Relaxed structures: P6/mmm VB2(10-11) on Pmn21 Cu2HgSiS4(010)

4 cells of VB2(10-11) on 1 of Cu2HgSiS4(010), with [1-210] along [001]; the film is strained by +4.7% and −4.5% in the plane and +0.2% along its normal. The learned potential PET-MAD placed the film on the substrate, for up to three pairs of terminations. DFT then relaxed up to 6 Å on each side of the interface, with the rest of the substrate held and the rest of the film rigid, and the same atoms of each slab alone.

The interface (48 B, 16 Cu, 8 Hg, 32 S, 8 Si and 24 V atoms), relaxed in r2SCAN+rVV10:
136
Lattice="6.249 0 0 0 7.58 0 0 0 50.4" pbc="T T F"
S 5.369 1.705 7.241
S 5.364 5.898 7.233
S 2.037 0.006 7.872
Cu 3.298 1.817 8.005
Cu 3.294 5.772 7.999
Si 6.166 0.009 8.243
Hg 6.185 3.809 8.419
S 2.499 3.794 8.635
Hg 3.177 0.004 10.33
S 5.726 0.001 10.367
Si 3.098 3.795 10.693
S 5.227 3.791 10.851
Cu 0.001 1.874 11.55
Cu 0.004 5.706 11.547
S 2.275 2.069 11.66
S 2.279 5.523 11.659
S 5.402 1.689 13.685
S 5.402 5.891 13.685
Cu 3.132 1.909 13.781
Cu 3.132 5.671 13.781
S 2.106 0 14.512
Si 6.225 0 14.71
Hg 0.042 3.79 14.893
S 2.578 3.79 14.963
S 5.702 0 16.791
Hg 3.166 0 16.861
Si 3.1 3.79 17.044
S 5.23 3.79 17.242
Cu 0.008 1.881 17.973
Cu 0.008 5.699 17.973
S 2.277 2.101 18.069
S 2.277 5.479 18.069
S 5.402 1.689 20.104
S 5.402 5.891 20.104
Cu 3.132 1.909 20.201
Cu 3.132 5.671 20.201
S 2.106 0 20.932
Si 6.225 0 21.129
Hg 0.042 3.79 21.313
S 2.578 3.79 21.383
S 5.702 0 23.211
Hg 3.166 0 23.28
Si 3.1 3.79 23.464
S 5.23 3.79 23.662
Cu 0.008 1.881 24.392
Cu 0.008 5.699 24.392
S 2.277 2.101 24.489
S 2.277 5.479 24.489
S 5.397 1.654 26.531
S 5.413 5.888 26.507
Cu 3.127 1.905 26.619
Cu 3.154 5.752 26.585
S 2.11 0.012 27.396
Si 6.226 7.551 27.569
Hg 0.052 3.777 27.673
S 2.582 3.858 27.702
Hg 3.256 0.244 29.73
S 5.73 7.501 29.676
Si 3.076 3.875 29.779
S 5.198 3.68 29.974
S 2.104 2.233 30.678
Cu 6.163 1.846 31.009
S 2.246 5.527 30.952
Cu 5.297 5.703 31.085
B 0.375 0.781 32.791
B 1.975 4.566 32.76
B 5.088 4.582 32.819
B 3.515 0.793 32.873
B 5.068 0.208 33.215
V 1.986 2.399 33.179
V 3.51 6.194 33.218
B 1.944 0.22 33.282
V 5.059 2.386 33.28
B 0.4 4.012 33.273
B 3.538 4.003 33.32
V 0.389 6.199 33.273
B 0.404 2.973 34.722
B 5.08 6.764 34.731
B 3.507 2.977 34.759
B 1.953 6.772 34.755
V 0.402 0.817 35.1
V 3.507 0.805 35.125
V 1.957 4.591 35.119
V 5.074 4.607 35.117
B 1.951 2.428 35.412
B 5.082 2.422 35.41
B 0.391 6.215 35.412
B 3.514 6.213 35.404
B 1.952 1.335 36.723
B 5.082 1.336 36.726
B 0.393 5.127 36.727
B 3.517 5.128 36.725
V 0.389 2.966 37.062
V 3.52 2.966 37.066
V 1.953 6.757 37.065
V 5.084 6.756 37.065
B 0.393 0.79 37.364
B 3.517 0.79 37.364
B 1.955 4.58 37.364
B 5.079 4.58 37.364
B 1.955 3.504 38.686
B 5.079 3.504 38.686
B 0.393 7.294 38.686
B 3.517 7.294 38.686
V 1.954 1.342 39.008
V 5.079 1.342 39.008
V 0.392 5.132 39.008
V 3.517 5.132 39.008
B 0.392 2.976 39.322
B 3.517 2.976 39.322
B 1.954 6.766 39.322
B 5.079 6.766 39.322
B 0.393 1.905 40.65
B 3.517 1.905 40.65
B 1.955 5.695 40.65
B 5.079 5.695 40.65
V 1.956 3.529 40.924
V 5.08 3.529 40.924
V 0.393 7.319 40.924
V 3.518 7.319 40.924
B 1.955 1.367 41.307
B 5.079 1.367 41.307
B 0.393 5.157 41.307
B 3.517 5.157 41.307
B 1.954 0.355 42.836
B 5.078 0.355 42.836
V 0.392 1.968 42.801
V 3.516 1.968 42.801
B 0.392 4.146 42.836
B 3.516 4.146 42.836
V 1.954 5.758 42.801
V 5.078 5.758 42.801
B 1.955 3.549 43.218
B 5.079 3.549 43.218
B 0.393 7.339 43.218
B 3.517 7.339 43.218

The strained slab of P6/mmm VB2(10-11) alone (48 B and 24 V atoms), relaxed in r2SCAN+rVV10:
72
Lattice="6.249 0 0 0 7.58 0 0 0 24" pbc="T T F"
B 0.383 0.831 6.817
B 3.508 0.831 6.817
B 1.946 4.621 6.817
B 5.07 4.621 6.817
B 1.946 0.246 7.148
B 5.07 0.246 7.148
B 0.383 4.037 7.148
B 3.508 4.037 7.148
V 1.946 2.432 7.221
V 5.07 2.432 7.221
V 0.383 6.222 7.221
V 3.508 6.222 7.221
B 0.383 3.019 8.703
B 3.508 3.019 8.703
B 1.946 6.809 8.703
B 5.07 6.809 8.703
V 0.384 0.847 9.095
V 3.508 0.847 9.095
V 1.946 4.637 9.095
V 5.07 4.637 9.095
B 1.946 2.464 9.376
B 5.07 2.464 9.376
B 0.383 6.254 9.376
B 3.508 6.254 9.376
B 1.946 1.377 10.694
B 5.07 1.377 10.694
B 0.383 5.167 10.694
B 3.508 5.167 10.694
V 0.384 3.005 11.03
V 3.508 3.005 11.03
V 1.946 6.795 11.03
V 5.07 6.795 11.03
B 0.384 0.83 11.334
B 3.508 0.83 11.334
B 1.946 4.62 11.334
B 5.07 4.62 11.334
B 1.946 3.544 12.656
B 5.07 3.544 12.656
B 0.384 7.334 12.656
B 3.508 7.334 12.656
V 1.946 1.382 12.978
V 5.07 1.382 12.978
V 0.383 5.172 12.978
V 3.508 5.172 12.978
B 0.383 3.016 13.293
B 3.508 3.016 13.293
B 1.945 6.806 13.293
B 5.07 6.806 13.293
B 0.384 1.945 14.62
B 3.508 1.945 14.62
B 1.946 5.735 14.62
B 5.07 5.735 14.62
V 1.947 3.569 14.894
V 5.071 3.569 14.894
V 0.384 7.359 14.894
V 3.509 7.359 14.894
B 1.946 1.407 15.277
B 5.07 1.407 15.277
B 0.384 5.197 15.277
B 3.508 5.197 15.277
B 1.945 0.396 16.806
B 5.069 0.396 16.806
V 0.383 2.008 16.772
V 3.507 2.008 16.772
B 0.383 4.186 16.806
B 3.507 4.186 16.806
V 1.945 5.798 16.772
V 5.069 5.798 16.772
B 1.946 3.589 17.188
B 5.07 3.589 17.188
B 0.384 7.379 17.188
B 3.508 7.379 17.188
